Relaxed surfaces of Mn2FeIr5 (Amm2)

Miller indices refer to the conventional cell with roughly a = 4.3 Å, b = 5.4 Å, c = 9.3 Å. A slab's termination, or an adsorbate's site, needn't be the most stable one. Unless it was free, the lattice is the bulk crystal's, which may come from another functional.

A (100) slab (4 Fe, 20 Ir and 8 Mn atoms), relaxed in r2SCAN with the first 16 atoms held:
32
Lattice="5.4729 0 0 0 9.2704 0 0 0 20.7932" pbc="T T F"
Mn 0 0.04 5.854
Fe 2.736 0.065 5.932
Fe 0 4.7 5.932
Mn 2.736 4.675 5.854
Ir 1.347 2.372 5.952
Ir 4.126 2.372 5.952
Ir 1.39 7.008 5.952
Ir 4.083 7.008 5.952
Ir 1.395 0.707 8.068
Ir 4.078 0.707 8.068
Mn 0 3.02 8.068
Ir 2.736 3.086 8.068
Ir 1.342 5.342 8.068
Ir 4.131 5.342 8.068
Ir 0 7.722 8.068
Mn 2.736 7.655 8.068
Fe 2.736 0.006 10.212
Mn 0 0.051 10.22
Ir 1.376 2.346 10.22
Ir 4.097 2.346 10.22
Fe 0 4.642 10.212
Mn 2.736 4.686 10.22
Ir 1.36 6.982 10.22
Ir 4.113 6.982 10.22
Ir 1.404 0.72 12.316
Ir 4.069 0.72 12.316
Ir 2.736 3.101 12.35
Ir 1.332 5.355 12.316
Ir 4.141 5.355 12.316
Ir 0 7.736 12.35
Mn 0 3.023 12.48
Mn 2.736 7.659 12.48

A (100) slab (4 Fe, 20 Ir and 8 Mn atoms), relaxed in r2SCAN with the first 16 atoms held:
32
Lattice="5.4729 0 0 0 9.2704 0 0 0 20.7932" pbc="T T F"
Mn 0 3.028 5.808
Mn 2.736 7.663 5.808
Ir 2.736 3.096 5.938
Ir 0 7.731 5.938
Ir 1.4 0.722 5.971
Ir 4.073 0.722 5.971
Ir 1.336 5.358 5.971
Ir 4.137 5.358 5.971
Mn 0 0.029 8.068
Fe 2.736 0.022 8.068
Ir 1.371 2.351 8.068
Ir 4.102 2.351 8.068
Fe 0 4.657 8.068
Mn 2.736 4.665 8.068
Ir 1.366 6.986 8.068
Ir 4.107 6.986 8.068
Ir 1.384 0.711 10.234
Ir 4.089 0.711 10.234
Mn 0 3.019 10.2
Ir 2.736 3.095 10.208
Ir 1.352 5.346 10.234
Ir 4.121 5.346 10.234
Ir 0 7.73 10.208
Mn 2.736 7.654 10.2
Ir 1.345 2.387 12.33
Ir 4.128 2.387 12.33
Ir 1.391 7.023 12.33
Ir 4.082 7.023 12.33
Fe 2.736 0.07 12.354
Fe 0 4.705 12.354
Mn 0 0.049 12.451
Mn 2.736 4.685 12.451

A (100) slab with N added as an adsorbate (8 Fe, 40 Ir, 16 Mn and 1 N atoms, net moment 0.1 μB), relaxed in r2SCAN with the first 32 atoms held:
65
Lattice="5.4729 9.2704 0 -5.4729 9.2704 0 0 0 20.7932" pbc="T T F"
Mn 0 0.04 5.854
Mn -2.736 4.675 5.854
Fe 0 4.7 5.932
Mn 2.736 4.675 5.854
Fe -2.736 9.336 5.932
Mn 0 9.31 5.854
Fe 2.736 9.336 5.932
Fe 0 13.971 5.932
Ir -1.347 2.372 5.952
Ir 1.347 2.372 5.952
Ir -4.083 7.008 5.952
Ir -1.39 7.008 5.952
Ir 1.39 7.008 5.952
Ir 4.083 7.008 5.952
Ir -1.347 11.643 5.952
Ir 1.347 11.643 5.952
Mn 0 3.02 8.068
Ir -1.342 5.342 8.068
Ir 1.342 5.342 8.068
Mn -2.736 7.655 8.068
Ir 0 7.722 8.068
Mn 2.736 7.655 8.068
Ir -4.078 9.978 8.068
Ir -1.395 9.978 8.068
Ir 1.395 9.978 8.068
Ir 4.078 9.978 8.068
Mn 0 12.29 8.068
Ir -2.736 12.357 8.068
Ir 2.736 12.357 8.068
Ir -1.342 14.613 8.068
Ir 1.342 14.613 8.068
Ir 0 16.992 8.068
Mn -0.002 0.047 10.214
Ir -1.373 2.349 10.218
Ir 1.384 2.347 10.25
Fe 0 4.647 10.206
Mn -2.736 4.679 10.215
Mn 2.737 4.673 10.22
Ir -4.102 6.996 10.238
Ir -1.371 6.996 10.238
Ir 1.364 6.981 10.208
Ir 4.109 6.981 10.208
Fe -2.736 9.28 10.197
Mn 0.002 9.318 10.214
Fe 2.737 9.285 10.223
Ir 1.373 11.62 10.219
Fe 0 13.917 10.206
Ir -1.383 11.617 10.25
Ir -1.337 5.346 12.316
Ir 1.313 5.364 12.317
Ir 0.066 7.705 12.334
Ir 1.378 10.009 12.324
Ir 4.095 10.009 12.324
Ir 2.737 12.367 12.342
Ir -1.312 14.635 12.318
Ir 1.338 14.617 12.316
Ir -0.065 16.976 12.333
Ir -4.155 10.043 12.396
Ir -1.317 10.043 12.396
Ir -2.736 12.455 12.352
Mn 0.001 3.042 12.471
Mn -2.736 7.583 12.506
Mn 2.737 7.676 12.48
Mn 0 12.312 12.471
N -2.736 9.233 13.389

A (100) slab with N added as an adsorbate (8 Fe, 40 Ir, 16 Mn and 1 N atoms, net moment 0.1 μB), relaxed in r2SCAN with the first 32 atoms held:
65
Lattice="5.4729 9.2704 0 -5.4729 9.2704 0 0 0 20.7932" pbc="T T F"
Mn 0 3.028 5.808
Mn -2.736 7.663 5.808
Mn 2.736 7.663 5.808
Mn 0 12.299 5.808
Ir 0 7.731 5.938
Ir -2.736 12.366 5.938
Ir 2.736 12.366 5.938
Ir 0 17.001 5.938
Ir -1.336 5.358 5.971
Ir 1.336 5.358 5.971
Ir -4.073 9.993 5.971
Ir -1.4 9.993 5.971
Ir 1.4 9.993 5.971
Ir 4.073 9.993 5.971
Ir -1.336 14.628 5.971
Ir 1.336 14.628 5.971
Mn 0 0.029 8.068
Ir -1.371 2.351 8.068
Ir 1.371 2.351 8.068
Mn -2.736 4.665 8.068
Fe 0 4.657 8.068
Mn 2.736 4.665 8.068
Ir -4.107 6.986 8.068
Ir -1.366 6.986 8.068
Ir 1.366 6.986 8.068
Ir 4.107 6.986 8.068
Fe -2.736 9.293 8.068
Mn 0 9.3 8.068
Fe 2.736 9.293 8.068
Ir -1.371 11.622 8.068
Ir 1.371 11.622 8.068
Fe 0 13.928 8.068
Mn -0.001 3.028 10.188
Ir -1.353 5.357 10.235
Ir 1.354 5.355 10.226
Mn -2.74 7.665 10.196
Ir -0.001 7.745 10.207
Mn 2.741 7.671 10.194
Ir -4.088 9.987 10.236
Ir 1.384 10.004 10.199
Mn 0.003 12.301 10.202
Ir -2.743 12.375 10.197
Ir 2.728 12.372 10.222
Ir -1.352 14.624 10.228
Ir 1.353 14.624 10.244
Ir -0.003 17.012 10.202
Ir -1.378 9.987 10.259
Ir 4.085 9.994 10.273
Ir -1.275 2.447 12.322
Ir 1.361 2.412 12.329
Ir 1.383 6.992 12.312
Ir 4.075 7.049 12.318
Ir -4.077 7.067 12.326
Ir -1.397 7.054 12.324
Ir -1.391 11.703 12.316
Fe 0.003 4.733 12.354
Mn 2.736 4.711 12.444
Fe 2.728 9.308 12.415
Fe -2.733 9.36 12.37
Ir 1.33 11.82 12.397
Fe -0.008 14.035 12.364
Mn -0.002 0.067 12.462
Mn -2.721 4.736 12.456
Mn -0.002 9.293 12.468
N 1.401 10.203 13.345

A (100) slab with N added as an adsorbate (8 Fe, 40 Ir, 16 Mn and 1 N atoms, net moment 0.1 μB), relaxed in r2SCAN with the first 32 atoms held:
65
Lattice="5.4729 9.2704 0 -5.4729 9.2704 0 0 0 20.7932" pbc="T T F"
Mn 0 3.028 5.808
Mn -2.736 7.663 5.808
Mn 2.736 7.663 5.808
Mn 0 12.299 5.808
Ir 0 7.731 5.938
Ir -2.736 12.366 5.938
Ir 2.736 12.366 5.938
Ir 0 17.001 5.938
Ir -1.336 5.358 5.971
Ir 1.336 5.358 5.971
Ir -4.073 9.993 5.971
Ir -1.4 9.993 5.971
Ir 1.4 9.993 5.971
Ir 4.073 9.993 5.971
Ir -1.336 14.628 5.971
Ir 1.336 14.628 5.971
Mn 0 0.029 8.068
Ir -1.371 2.351 8.068
Ir 1.371 2.351 8.068
Mn -2.736 4.665 8.068
Fe 0 4.657 8.068
Mn 2.736 4.665 8.068
Ir -4.107 6.986 8.068
Ir -1.366 6.986 8.068
Ir 1.366 6.986 8.068
Ir 4.107 6.986 8.068
Fe -2.736 9.293 8.068
Mn 0 9.3 8.068
Fe 2.736 9.293 8.068
Ir -1.371 11.622 8.068
Ir 1.371 11.622 8.068
Fe 0 13.928 8.068
Mn -0.01 3.04 10.22
Ir -1.362 5.372 10.241
Ir 1.349 5.369 10.247
Mn -2.741 7.675 10.186
Ir -0.004 7.746 10.198
Mn 2.733 7.674 10.19
Ir -4.089 9.993 10.23
Ir -1.381 10.001 10.227
Ir 1.379 9.995 10.238
Ir 4.085 9.988 10.238
Mn 0.002 12.309 10.194
Ir -2.745 12.382 10.206
Ir 2.751 12.366 10.226
Ir -1.357 14.629 10.232
Ir -0.004 17.011 10.199
Ir 1.361 14.626 10.268
Ir 4.07 7.05 12.322
Ir -4.088 7.069 12.327
Ir -1.405 7.123 12.319
Ir 1.386 7.069 12.329
Ir -4.07 11.635 12.331
Ir -1.351 11.701 12.324
Ir 1.284 11.695 12.318
Mn -0.012 0.062 12.422
Ir -1.351 2.34 12.437
Mn 2.72 4.721 12.437
Fe -0.003 4.823 12.435
Fe -2.737 9.366 12.356
Fe 2.736 9.381 12.353
Fe -0.012 14.028 12.368
Mn -2.763 4.78 12.49
Mn 0.001 9.357 12.458
N -1.342 3.932 13.405

A (100) slab with O added as an adsorbate (8 Fe, 40 Ir, 16 Mn and 1 O atoms), relaxed in r2SCAN with the first 32 atoms held:
65
Lattice="5.4729 9.2704 0 -5.4729 9.2704 0 0 0 20.7932" pbc="T T F"
Mn 0 3.028 5.808
Mn -2.736 7.663 5.808
Mn 2.736 7.663 5.808
Mn 0 12.299 5.808
Ir 0 7.731 5.938
Ir -2.736 12.366 5.938
Ir 2.736 12.366 5.938
Ir 0 17.001 5.938
Ir -1.336 5.358 5.971
Ir 1.336 5.358 5.971
Ir -4.073 9.993 5.971
Ir -1.4 9.993 5.971
Ir 1.4 9.993 5.971
Ir 4.073 9.993 5.971
Ir -1.336 14.628 5.971
Ir 1.336 14.628 5.971
Mn 0 0.029 8.068
Ir -1.371 2.351 8.068
Ir 1.371 2.351 8.068
Mn -2.736 4.665 8.068
Fe 0 4.657 8.068
Mn 2.736 4.665 8.068
Ir -4.107 6.986 8.068
Ir -1.366 6.986 8.068
Ir 1.366 6.986 8.068
Ir 4.107 6.986 8.068
Fe -2.736 9.293 8.068
Mn 0 9.3 8.068
Fe 2.736 9.293 8.068
Ir -1.371 11.622 8.068
Ir 1.371 11.622 8.068
Fe 0 13.928 8.068
Mn 0.014 3.034 10.22
Ir 1.364 5.371 10.243
Mn -2.734 7.674 10.188
Ir 0.002 7.748 10.196
Mn 2.74 7.674 10.185
Ir -4.085 9.989 10.24
Ir -1.382 9.995 10.239
Ir 1.38 10.003 10.23
Ir 4.088 9.994 10.231
Mn -0.001 12.309 10.193
Ir -2.755 12.367 10.222
Ir 2.745 12.382 10.206
Ir 1.357 14.628 10.23
Ir 0.003 17.01 10.199
Ir -1.342 5.366 10.255
Ir -1.36 14.631 10.273
Ir -1.389 2.371 12.332
Ir -4.071 7.045 12.322
Ir -1.388 7.065 12.329
Ir 1.406 7.136 12.316
Ir 4.089 7.076 12.329
Fe -2.74 9.387 12.348
Ir -1.295 11.695 12.316
Ir 1.352 11.701 12.328
Mn 0.008 0.066 12.424
Ir 1.346 2.325 12.4
Mn -2.724 4.717 12.439
Fe -0.002 4.809 12.424
Fe 2.737 9.37 12.359
Fe 0.016 14.025 12.366
Mn 2.757 4.747 12.485
Mn -0.003 9.358 12.461
O 1.335 4.014 13.516

A (100) slab with O added as an adsorbate (8 Fe, 40 Ir, 16 Mn and 1 O atoms, net moment 0.4 μB), relaxed in r2SCAN with the first 32 atoms held:
65
Lattice="5.4729 9.2704 0 -5.4729 9.2704 0 0 0 20.7932" pbc="T T F"
Mn 0 3.028 5.808
Mn -2.736 7.663 5.808
Mn 2.736 7.663 5.808
Mn 0 12.299 5.808
Ir 0 7.731 5.938
Ir -2.736 12.366 5.938
Ir 2.736 12.366 5.938
Ir 0 17.001 5.938
Ir -1.336 5.358 5.971
Ir 1.336 5.358 5.971
Ir -4.073 9.993 5.971
Ir -1.4 9.993 5.971
Ir 1.4 9.993 5.971
Ir 4.073 9.993 5.971
Ir -1.336 14.628 5.971
Ir 1.336 14.628 5.971
Mn 0 0.029 8.068
Ir -1.371 2.351 8.068
Ir 1.371 2.351 8.068
Mn -2.736 4.665 8.068
Fe 0 4.657 8.068
Mn 2.736 4.665 8.068
Ir -4.107 6.986 8.068
Ir -1.366 6.986 8.068
Ir 1.366 6.986 8.068
Ir 4.107 6.986 8.068
Fe -2.736 9.293 8.068
Mn 0 9.3 8.068
Fe 2.736 9.293 8.068
Ir -1.371 11.622 8.068
Ir 1.371 11.622 8.068
Fe 0 13.928 8.068
Mn -0.004 3.036 10.197
Ir 1.357 5.369 10.209
Mn -2.737 7.661 10.189
Ir 0.013 7.738 10.221
Mn 2.734 7.663 10.205
Ir -4.091 9.985 10.222
Ir -1.386 9.988 10.227
Ir 1.381 9.997 10.23
Ir 4.09 9.992 10.226
Mn 0.001 12.3 10.197
Ir -2.738 12.377 10.205
Ir 2.742 12.377 10.203
Ir 1.354 14.623 10.234
Ir 0.002 17.007 10.2
Ir -1.343 5.358 10.271
Ir -1.357 14.617 10.26
Ir 1.357 2.332 12.31
Ir -1.35 2.405 12.323
Ir -4.093 7.038 12.331
Ir -1.438 7.075 12.322
Ir 4.124 7.052 12.319
Fe 2.726 9.352 12.341
Ir -1.343 11.677 12.324
Ir 1.343 11.691 12.325
Mn -0.004 0.069 12.443
Fe -0.004 4.675 12.414
Ir 1.401 7.171 12.399
Fe -2.735 9.353 12.351
Mn -0.01 9.359 12.439
Fe 0.002 13.981 12.365
Mn -2.737 4.701 12.456
Mn 2.737 4.685 12.469
O 1.332 5.466 13.484

A (100) slab (8 Fe, 40 Ir and 16 Mn atoms), relaxed in r2SCAN with the first 32 atoms held:
64
Lattice="5.4729 9.2704 0 -5.4729 9.2704 0 0 0 20.7932" pbc="T T F"
Mn 0 3.028 5.808
Mn -2.736 7.663 5.808
Mn 2.736 7.663 5.808
Mn 0 12.299 5.808
Ir 0 7.731 5.938
Ir -2.736 12.366 5.938
Ir 2.736 12.366 5.938
Ir 0 17.001 5.938
Ir -1.336 5.358 5.971
Ir 1.336 5.358 5.971
Ir -4.073 9.993 5.971
Ir -1.4 9.993 5.971
Ir 1.4 9.993 5.971
Ir 4.073 9.993 5.971
Ir -1.336 14.628 5.971
Ir 1.336 14.628 5.971
Mn 0 0.029 8.068
Ir -1.371 2.351 8.068
Ir 1.371 2.351 8.068
Mn -2.736 4.665 8.068
Fe 0 4.657 8.068
Mn 2.736 4.665 8.068
Ir -4.107 6.986 8.068
Ir -1.366 6.986 8.068
Ir 1.366 6.986 8.068
Ir 4.107 6.986 8.068
Fe -2.736 9.293 8.068
Mn 0 9.3 8.068
Fe 2.736 9.293 8.068
Ir -1.371 11.622 8.068
Ir 1.371 11.622 8.068
Fe 0 13.928 8.068
Mn 0 3.03 10.198
Ir -1.352 5.355 10.237
Ir 1.354 5.356 10.238
Mn -2.737 7.665 10.198
Ir 0.001 7.739 10.205
Mn 2.737 7.665 10.198
Ir -4.089 9.991 10.239
Ir -1.384 9.989 10.239
Ir 1.383 9.99 10.238
Ir 4.089 9.99 10.238
Mn 0.001 12.3 10.198
Ir -2.737 12.373 10.205
Ir 2.737 12.374 10.206
Ir -1.353 14.624 10.239
Ir 1.354 14.625 10.237
Ir 0.001 17.008 10.205
Ir -1.343 2.406 12.329
Ir 1.342 2.406 12.331
Ir -4.078 7.043 12.33
Ir -1.395 7.043 12.328
Ir 1.395 7.045 12.329
Ir 4.08 7.042 12.329
Ir -1.341 11.679 12.329
Ir 1.344 11.678 12.329
Fe 0 4.731 12.359
Fe -2.736 9.368 12.36
Fe 2.736 9.365 12.359
Fe 0.001 14 12.36
Mn 0 0.064 12.452
Mn -2.736 4.7 12.453
Mn 2.737 4.701 12.453
Mn 0 9.335 12.453
